Relaxed point defects in Cu2CdSnTe2Se2 (C2)

Each is one defect in a periodic cell, named by the atoms that it adds and removes. Nearby atoms may have rearranged, and its site needn't be the most stable one. Unless it was free, the lattice is the bulk crystal's, which may come from another functional.

One Se vacancy (Cd8Cu16Se15Sn8Te16), relaxed in r2SCAN+rVV10:
63
Lattice="0 -12.0461 0 -10.6015 6.0231 -5.322 5.5146 -6.0231 -10.6864" pbc="T T T"
Sn -5.21 -6.559 -15.587
Cu -2.576 -3.022 -14.591
Se -4.312 -1.484 -13.949
Cd -6.268 -8.625 -13.61
Cd 0.229 -5.913 -13.331
Se -1.934 -10.619 -12.651
Se -1.919 -4.441 -12.736
Cu -3.845 -12.034 -12.128
Cu -3.55 -5.672 -11.619
Te -5.664 -10.403 -11.386
Te 1.062 -13.561 -11.189
Te 1.085 -7.539 -11.219
Te -5.726 -4.505 -11.201
Sn -1.11 -9.141 -10.664
Sn -1.159 -3.074 -10.65
Te 3.363 -10.602 -10.19
Te 3.324 -4.51 -10.155
Te -3.377 -7.62 -10.098
Te -3.4 -1.509 -10.115
Cu 1.429 -11.958 -9.197
Cu -5.339 -9.071 -9.216
Cu 1.42 -5.963 -9.208
Cu -5.296 -2.968 -9.179
Se -7.062 -1.415 -8.661
Se -0.393 -10.502 -8.585
Se -7.098 -7.569 -8.56
Se -0.378 -4.473 -8.603
Cd 4.094 -8.942 -8.093
Cd -2.58 -11.905 -7.994
Cd -2.538 -5.908 -8.004
Cd -9.24 2.983 -7.849
Se 2.013 -13.513 -7.438
Se 1.957 -7.492 -7.423
Se -4.729 -4.505 -7.409
Se -4.792 1.501 -7.397
Cu 0.165 -8.981 -6.796
Cu -6.508 -6.018 -6.811
Cu 0.226 -2.96 -6.811
Cu -6.633 0.055 -6.797
Te -8.431 -4.522 -5.959
Te -1.704 -1.512 -5.891
Te -1.736 -7.531 -5.848
Te -8.608 1.266 -5.708
Sn -3.948 -9.15 -5.364
Sn 2.785 -6.06 -5.426
Sn -3.894 -3.142 -5.353
Sn 2.729 -12.215 -5.307
Te 0.563 -10.548 -4.797
Te -6.168 -7.584 -4.794
Te 0.571 -4.52 -4.797
Te -6.089 -1.507 -4.81
Cu -7.461 -3.409 -3.939
Cu -1.343 0.044 -3.874
Cu -1.32 -5.971 -3.83
Se -3.146 -10.506 -3.295
Se -3.125 -4.487 -3.271
Cd 1.323 -8.796 -2.715
Cd -5.259 -5.964 -2.683
Se -0.764 -1.473 -2.081
Se -0.81 -7.445 -1.995
Cu -2.564 -9.001 -1.497
Cu -2.53 -2.986 -1.484
Sn -0.009 -0.114 -0.004
